Relaxed structures: I4/mmm TiAl3(101) on Pna21 ZnSiN2(010)

3 cells of TiAl3(101) on 2 of ZnSiN2(010), with [11-1] along [001]; the film is strained by +2.5% and −4.4% in the plane and +0.2% along its normal. The learned potential PET-MAD placed the film on the substrate, for up to three pairs of terminations. DFT then relaxed up to 6 Å on each side of the interface, with the rest of the substrate held and the rest of the film rigid, and the same atoms of each slab alone.

The interface (36 Al, 48 N, 24 Si, 12 Ti and 24 Zn atoms), relaxed in r2SCAN+rVV10:
144
Lattice="5.0186 0 0 0 10.4577 0 0 0 44.8" pbc="T T F"
N 3.021 2.119 6.557
N 3.021 7.348 6.557
Zn 4.898 2.077 6.85
Zn 4.898 7.306 6.85
N 0.799 0.33 6.957
N 0.799 5.558 6.957
Si 2.425 0.675 7.064
Si 2.425 5.904 7.064
N 3.295 4.924 8.148
N 3.295 10.153 8.148
Zn 2.499 3.094 8.24
Zn 2.499 8.322 8.24
Si 0.018 4.845 8.312
Si 0.018 10.074 8.312
N 0.479 3.181 8.487
N 0.479 8.41 8.487
N 0.472 0.561 9.728
N 0.472 5.79 9.728
Zn 2.509 0.447 9.928
Si 5.011 2.239 9.885
Zn 2.509 5.676 9.928
Si 5.011 7.468 9.885
N 3.272 2.33 10.032
N 3.272 7.559 10.032
N 0.766 2.91 11.283
N 0.766 8.138 11.283
Si 2.505 2.994 11.437
Zn 0 4.793 11.444
Si 2.505 8.223 11.437
Zn 0 10.021 11.444
N 2.985 4.665 11.608
N 2.985 9.894 11.608
N 2.985 2.051 12.833
N 2.985 7.28 12.833
Si 2.506 0.38 13.001
Zn 0 2.178 13.005
Si 2.506 5.609 13.001
Zn 0 7.407 13.005
N 0.771 0.291 13.165
N 0.771 5.52 13.165
N 3.28 4.938 14.399
N 3.28 10.166 14.399
Zn 2.51 3.051 14.559
Si 5.015 4.849 14.563
Zn 2.51 8.28 14.559
Si 5.015 10.078 14.563
N 0.476 3.178 14.73
N 0.476 8.407 14.73
N 0.476 0.563 15.956
N 0.476 5.792 15.956
Zn 2.51 0.436 16.127
Si 5.015 2.235 16.123
Zn 2.51 5.665 16.127
Si 5.015 7.463 16.123
N 3.28 2.323 16.287
N 3.28 7.552 16.287
N 0.771 2.906 17.521
N 0.771 8.134 17.521
Si 2.506 2.994 17.685
Zn 0 4.792 17.681
Si 2.506 8.223 17.685
Zn 0 10.021 17.681
N 2.985 4.665 17.852
N 2.985 9.894 17.852
N 2.988 2.05 19.077
N 2.983 7.278 19.075
Si 2.507 0.38 19.248
Zn 0.001 2.175 19.247
Si 2.499 5.607 19.246
Zn 5.013 7.403 19.234
N 0.771 0.291 19.41
N 0.762 5.519 19.395
N 3.285 10.161 20.648
N 3.265 4.943 20.652
Zn 2.499 3.058 20.791
Si 5.003 4.846 20.792
Zn 2.501 8.278 20.786
Si 0.006 10.078 20.82
N 0.474 8.402 20.943
N 0.471 3.177 20.965
N 0.501 0.56 22.205
N 0.467 5.801 22.167
Si 5.007 7.47 22.33
Zn 2.55 0.431 22.371
Si 0.002 2.225 22.365
Zn 2.488 5.656 22.418
N 3.282 2.313 22.501
N 3.277 7.555 22.517
N 0.761 2.916 23.747
N 0.776 8.178 23.691
Si 2.495 2.974 23.915
Zn 4.923 4.831 23.869
Si 2.531 8.245 23.913
N 2.944 4.661 24.148
N 2.774 9.96 24.238
Zn 0.535 10.339 24.209
Al 3.394 1.014 25.314
Al 0.17 7.834 25.447
Al 1.674 4.893 25.561
Ti 0.87 2.175 25.945
Ti 2.648 9.092 26.232
Ti 4.135 5.574 26.268
Al 0.012 10.104 27.014
Al 3.252 3.14 27.106
Al 1.639 6.689 27.269
Al 2.394 0.697 27.902
Al 0.692 4.114 27.971
Al 4.071 7.629 28.028
Al 4.843 1.676 28.815
Al 3.162 5.148 28.879
Al 1.49 8.712 28.899
Ti 2.26 2.695 29.717
Ti 0.572 6.19 29.747
Ti 3.929 9.699 29.703
Al 1.346 0.265 30.601
Al 4.694 3.716 30.603
Al 3.022 7.221 30.609
Al 3.788 1.267 31.481
Al 2.115 4.753 31.481
Al 0.443 8.239 31.481
Al 1.218 2.282 32.357
Al 4.564 5.768 32.357
Al 2.891 9.254 32.357
Ti 3.651 3.301 33.226
Ti 1.978 6.787 33.226
Ti 0.305 10.273 33.226
Al 2.742 0.841 34.09
Al 1.069 4.327 34.09
Al 4.415 7.813 34.09
Al 0.179 1.859 34.955
Al 3.525 5.345 34.955
Al 1.852 8.831 34.955
Al 2.632 2.878 35.804
Al 0.959 6.364 35.804
Al 4.305 9.85 35.804
Ti 1.714 0.407 36.716
Ti 0.041 3.893 36.716
Ti 3.387 7.379 36.716
Al 4.214 1.486 37.574
Al 2.541 4.972 37.574
Al 0.869 8.458 37.574
Al 1.87 2.563 38.319
Al 0.197 6.049 38.319
Al 3.543 9.534 38.319

The strained slab of I4/mmm TiAl3(101) alone (36 Al and 12 Ti atoms), relaxed in r2SCAN+rVV10:
48
Lattice="5.0186 0 0 0 10.4577 0 0 0 25.92" pbc="T T F"
Al 3.375 1.106 6.484
Al 1.702 4.592 6.484
Al 0.029 8.078 6.484
Ti 0.866 2.1 7.224
Ti 4.212 5.586 7.224
Ti 2.539 9.072 7.224
Al 3.265 3.141 8.145
Al 1.592 6.627 8.145
Al 4.938 10.112 8.145
Al 2.353 0.656 9.026
Al 0.68 4.142 9.026
Al 4.026 7.628 9.026
Al 4.803 1.677 9.914
Al 3.13 5.163 9.914
Al 1.457 8.649 9.914
Ti 2.221 2.698 10.796
Ti 0.548 6.184 10.796
Ti 3.894 9.67 10.796
Al 1.319 0.233 11.668
Al 4.665 3.718 11.668
Al 2.992 7.204 11.668
Al 3.759 1.256 12.551
Al 2.086 4.742 12.551
Al 0.413 8.228 12.551
Al 1.189 2.271 13.427
Al 4.535 5.757 13.427
Al 2.862 9.243 13.427
Ti 3.621 3.291 14.295
Ti 1.948 6.777 14.295
Ti 0.276 10.262 14.295
Al 2.713 0.83 15.159
Al 1.04 4.316 15.159
Al 4.386 7.802 15.159
Al 0.149 1.848 16.025
Al 3.495 5.334 16.025
Al 1.822 8.82 16.025
Al 2.603 2.867 16.874
Al 0.93 6.353 16.874
Al 4.276 9.839 16.874
Ti 1.685 0.396 17.786
Ti 0.012 3.882 17.786
Ti 3.358 7.368 17.786
Al 4.185 1.475 18.643
Al 2.512 4.961 18.643
Al 0.839 8.447 18.643
Al 1.84 2.552 19.389
Al 0.168 6.038 19.389
Al 3.513 9.524 19.389

The interface (36 Al, 48 N, 24 Si, 12 Ti and 24 Zn atoms), relaxed in r2SCAN+rVV10:
144
Lattice="5.0186 0 0 0 10.4577 0 0 0 44.8" pbc="T T F"
N 0.751 2.886 6.586
N 0.751 8.115 6.586
Zn 4.914 4.562 6.898
Zn 4.914 9.791 6.898
N 3.003 4.673 6.971
N 3.003 9.901 6.971
Si 2.286 3.154 7.07
Si 2.286 8.383 7.07
N 3.003 2.047 8.157
N 3.003 7.276 8.157
Si 2.498 0.385 8.328
Zn 5.012 2.131 8.264
Si 2.498 5.614 8.328
Zn 5.012 7.36 8.264
N 0.764 0.284 8.502
N 0.764 5.513 8.502
N 3.273 4.958 9.751
N 3.273 10.187 9.751
Zn 2.506 3.071 9.939
Si 5.015 4.846 9.912
Zn 2.506 8.3 9.939
Si 5.015 10.075 9.912
N 0.473 3.169 10.059
N 0.473 8.397 10.059
N 0.478 0.561 11.302
N 0.478 5.79 11.302
Zn 2.509 0.439 11.478
Si 0 2.233 11.459
Zn 2.509 5.668 11.478
Si 0 7.462 11.459
N 3.28 2.323 11.626
N 3.28 7.552 11.626
N 0.771 2.906 12.86
N 0.771 8.134 12.86
Si 2.506 2.994 13.024
Zn 0 4.792 13.02
Si 2.506 8.223 13.024
Zn 0 10.021 13.02
N 2.985 4.665 13.191
N 2.985 9.894 13.191
N 2.985 2.051 14.417
N 2.985 7.28 14.417
Si 2.506 0.38 14.584
Zn 0 2.178 14.588
Si 2.506 5.609 14.584
Zn 0 7.407 14.588
N 0.771 0.291 14.748
N 0.771 5.52 14.748
N 3.28 4.938 15.982
N 3.28 10.166 15.982
Zn 2.51 3.051 16.142
Si 5.015 4.849 16.146
Zn 2.51 8.28 16.142
Si 5.015 10.078 16.146
N 0.476 3.178 16.313
N 0.476 8.407 16.313
N 0.476 0.563 17.539
N 0.476 5.792 17.539
Zn 2.51 0.436 17.71
Si 5.015 2.235 17.706
Zn 2.51 5.665 17.71
Si 5.015 7.463 17.706
N 3.28 2.323 17.87
N 3.28 7.552 17.87
N 0.77 2.912 19.101
N 0.772 8.133 19.105
Si 2.505 2.998 19.268
Zn 0.002 4.795 19.261
Si 2.508 8.223 19.272
Zn 5.016 10.017 19.257
N 2.99 4.669 19.429
N 2.983 9.898 19.42
N 2.975 2.058 20.669
N 2.996 7.282 20.667
Si 2.496 0.38 20.81
Zn 5.006 2.187 20.817
Si 2.514 5.615 20.821
Zn 0.01 7.408 20.838
N 0.761 0.309 20.971
N 0.781 5.517 20.983
N 3.296 4.922 22.208
N 3.279 10.145 22.188
Zn 2.471 3.043 22.407
Si 0.013 4.87 22.391
Si 5.014 10.074 22.367
Zn 2.541 8.225 22.454
N 0.507 8.423 22.527
N 0.431 3.18 22.558
N 0.576 5.876 23.749
N 0.432 0.538 23.781
Zn 2.49 0.345 23.912
Si 4.875 2.203 23.912
Zn 2.623 5.477 23.978
Si 0.086 7.613 24.024
N 3.152 2.3 24.182
N 3.343 7.496 24.191
Al 3.236 8.975 25.408
Al 1.746 2.351 25.52
Al 5.002 5.38 25.492
Ti 0.721 10.062 25.867
Ti 4.159 3.063 26.215
Ti 2.479 6.633 26.211
Al 3.166 0.625 27.078
Al 4.881 7.592 27.06
Al 1.537 4.199 27.198
Al 0.616 1.585 27.922
Al 2.24 8.632 27.921
Al 3.93 5.136 28.008
Al 3.062 2.641 28.836
Al 4.722 9.626 28.82
Al 1.371 6.195 28.875
Ti 2.158 0.19 29.693
Ti 0.468 3.674 29.706
Ti 3.809 7.19 29.708
Al 4.592 1.21 30.578
Al 2.914 4.705 30.584
Al 1.237 8.207 30.592
Al 2.01 2.242 31.461
Al 0.337 5.728 31.461
Al 3.683 9.214 31.461
Al 4.458 3.257 32.338
Al 2.785 6.743 32.338
Al 1.113 10.229 32.338
Ti 3.545 0.79 33.206
Ti 1.872 4.276 33.206
Ti 0.199 7.762 33.206
Al 0.964 1.816 34.07
Al 4.309 5.302 34.07
Al 2.637 8.788 34.07
Al 3.419 2.833 34.936
Al 1.746 6.319 34.936
Al 0.073 9.805 34.936
Al 2.527 0.367 35.785
Al 0.854 3.853 35.785
Al 4.2 7.339 35.785
Ti 4.954 1.382 36.697
Ti 3.281 4.868 36.697
Ti 1.609 8.354 36.697
Al 2.436 2.461 37.554
Al 0.763 5.947 37.554
Al 4.109 9.433 37.554
Al 1.764 0.052 38.3
Al 0.091 3.538 38.3
Al 3.437 7.023 38.3

The interface (36 Al, 48 N, 24 Si, 12 Ti and 24 Zn atoms), relaxed in r2SCAN+rVV10:
144
Lattice="5.0186 0 0 0 10.4577 0 0 0 44.8" pbc="T T F"
N 3.021 2.119 6.521
N 3.021 7.348 6.521
Zn 4.898 2.077 6.814
Zn 4.898 7.306 6.814
N 0.799 0.33 6.92
N 0.799 5.558 6.92
Si 2.425 0.675 7.028
Si 2.425 5.904 7.028
N 3.295 4.924 8.112
N 3.295 10.153 8.112
Zn 2.499 3.094 8.203
Zn 2.499 8.322 8.203
Si 0.018 4.845 8.276
Si 0.018 10.074 8.276
N 0.479 3.181 8.451
N 0.479 8.41 8.451
N 0.472 0.561 9.692
N 0.472 5.79 9.692
Si 5.011 2.239 9.848
Si 5.011 7.468 9.848
Zn 2.509 0.447 9.892
Zn 2.509 5.676 9.892
N 3.272 2.33 9.996
N 3.272 7.559 9.996
N 0.766 2.91 11.246
N 0.766 8.138 11.246
Si 2.505 2.994 11.4
Zn 0 4.793 11.408
Si 2.505 8.223 11.4
Zn 0 10.021 11.408
N 2.985 4.665 11.571
N 2.985 9.894 11.571
N 2.985 2.051 12.797
N 2.985 7.28 12.797
Si 2.506 0.38 12.964
Zn 0 2.178 12.968
Si 2.506 5.609 12.964
Zn 0 7.407 12.968
N 0.771 0.291 13.128
N 0.771 5.52 13.128
N 3.28 4.938 14.363
N 3.28 10.166 14.363
Zn 2.51 3.051 14.522
Si 5.015 4.849 14.526
Zn 2.51 8.28 14.522
Si 5.015 10.078 14.526
N 0.476 3.178 14.694
N 0.476 8.407 14.694
N 0.476 0.563 15.919
N 0.476 5.792 15.919
Zn 2.51 0.436 16.09
Si 5.015 2.235 16.086
Zn 2.51 5.665 16.09
Si 5.015 7.463 16.086
N 3.28 2.323 16.25
N 3.28 7.552 16.25
N 0.771 2.906 17.485
N 0.771 8.134 17.485
Si 2.506 2.994 17.649
Zn 0 4.792 17.645
Si 2.506 8.223 17.649
Zn 0 10.021 17.645
N 2.985 4.665 17.816
N 2.985 9.894 17.816
N 2.992 2.044 19.034
N 2.987 7.293 19.049
Si 2.505 0.372 19.21
Zn 0.004 2.171 19.197
Si 2.513 5.621 19.201
Zn 5.018 7.414 19.219
N 0.767 0.282 19.373
N 0.779 5.539 19.372
N 3.302 4.946 20.586
N 3.273 10.151 20.602
Zn 2.547 3.066 20.735
Si 0.015 4.878 20.783
Zn 2.488 8.28 20.801
Si 5.004 10.057 20.768
N 0.519 3.203 20.89
N 0.45 8.388 20.959
N 0.492 0.562 22.137
Si 0.061 2.233 22.244
N 0.484 5.806 22.202
Zn 2.502 0.413 22.341
Zn 2.505 5.713 22.269
N 3.358 2.281 22.429
Si 4.974 7.474 22.379
N 3.241 7.552 22.559
N 0.908 2.872 23.625
Si 2.659 3.067 23.781
N 3.131 4.698 23.842
N 0.702 8.223 23.752
Zn 0.135 4.78 24.044
Si 2.467 8.236 23.984
N 2.919 9.915 24.009
Zn 4.901 10.327 23.952
Al 0.796 2.03 25.322
Al 2.647 5.475 25.417
Al 0.068 8.425 25.532
Al 2.399 10.167 25.816
Al 3.436 2.646 26.231
Al 0.201 6.111 26.41
Ti 2.806 7.515 26.942
Ti 4.712 0.302 27.065
Ti 1.098 3.831 27.236
Al 2.101 1.334 28.001
Al 3.674 4.797 27.975
Al 0.428 8.325 28.105
Al 3.026 9.381 28.836
Al 4.655 2.324 28.88
Al 1.351 5.872 28.895
Al 3.886 6.876 29.725
Al 2.201 3.378 29.772
Al 0.577 10.37 29.76
Ti 3.139 0.917 30.628
Ti 4.787 4.397 30.604
Ti 1.469 7.904 30.62
Al 0.699 1.945 31.497
Al 2.371 5.431 31.497
Al 4.044 8.916 31.497
Al 3.275 2.954 32.373
Al 4.948 6.439 32.373
Al 1.603 9.925 32.373
Al 4.173 0.483 33.249
Al 0.827 3.968 33.249
Al 2.5 7.454 33.249
Ti 1.74 1.509 34.097
Ti 3.413 4.995 34.097
Ti 0.067 8.481 34.097
Al 4.326 2.535 34.985
Al 0.98 6.021 34.985
Al 2.653 9.507 34.985
Al 0.202 0.062 35.833
Al 1.874 3.548 35.833
Al 3.547 7.034 35.833
Al 2.788 1.066 36.755
Al 4.461 4.552 36.755
Al 1.115 8.037 36.755
Ti 0.359 2.103 37.6
Ti 2.032 5.589 37.6
Ti 3.705 9.075 37.6
Al 2.849 3.125 38.402
Al 4.522 6.611 38.402
Al 1.176 10.097 38.402

The strained slab of I4/mmm TiAl3(101) alone (36 Al and 12 Ti atoms), relaxed in r2SCAN+rVV10:
48
Lattice="5.0186 0 0 0 10.4577 0 0 0 25.92" pbc="T T F"
Al 1.458 1.701 6.494
Al 3.131 5.187 6.494
Al 4.803 8.673 6.494
Al 3.774 2.797 7.212
Al 0.428 6.283 7.212
Al 2.101 9.769 7.212
Ti 4.606 0.377 8.073
Ti 1.26 3.863 8.073
Ti 2.933 7.349 8.073
Al 2.181 1.388 9.015
Al 3.854 4.874 9.015
Al 0.508 8.36 9.015
Al 4.76 2.405 9.856
Al 1.414 5.89 9.856
Al 3.087 9.376 9.856
Al 2.297 3.431 10.739
Al 3.97 6.917 10.739
Al 0.624 10.402 10.739
Ti 3.209 0.962 11.607
Ti 4.882 4.448 11.607
Ti 1.536 7.934 11.607
Al 0.776 1.989 12.488
Al 2.449 5.475 12.488
Al 4.122 8.961 12.488
Al 3.353 2.998 13.363
Al 0.007 6.484 13.363
Al 1.68 9.97 13.363
Al 4.25 0.527 14.239
Al 0.904 4.013 14.239
Al 2.577 7.499 14.239
Ti 1.817 1.554 15.087
Ti 3.49 5.04 15.087
Ti 0.144 8.526 15.087
Al 4.403 2.579 15.975
Al 1.058 6.065 15.975
Al 2.73 9.551 15.975
Al 0.279 0.107 16.823
Al 1.952 3.593 16.823
Al 3.625 7.079 16.823
Al 2.865 1.11 17.746
Al 4.538 4.596 17.746
Al 1.192 8.082 17.746
Ti 0.436 2.148 18.591
Ti 2.109 5.634 18.591
Ti 3.782 9.12 18.591
Al 2.926 3.17 19.392
Al 4.599 6.656 19.392
Al 1.253 10.142 19.392
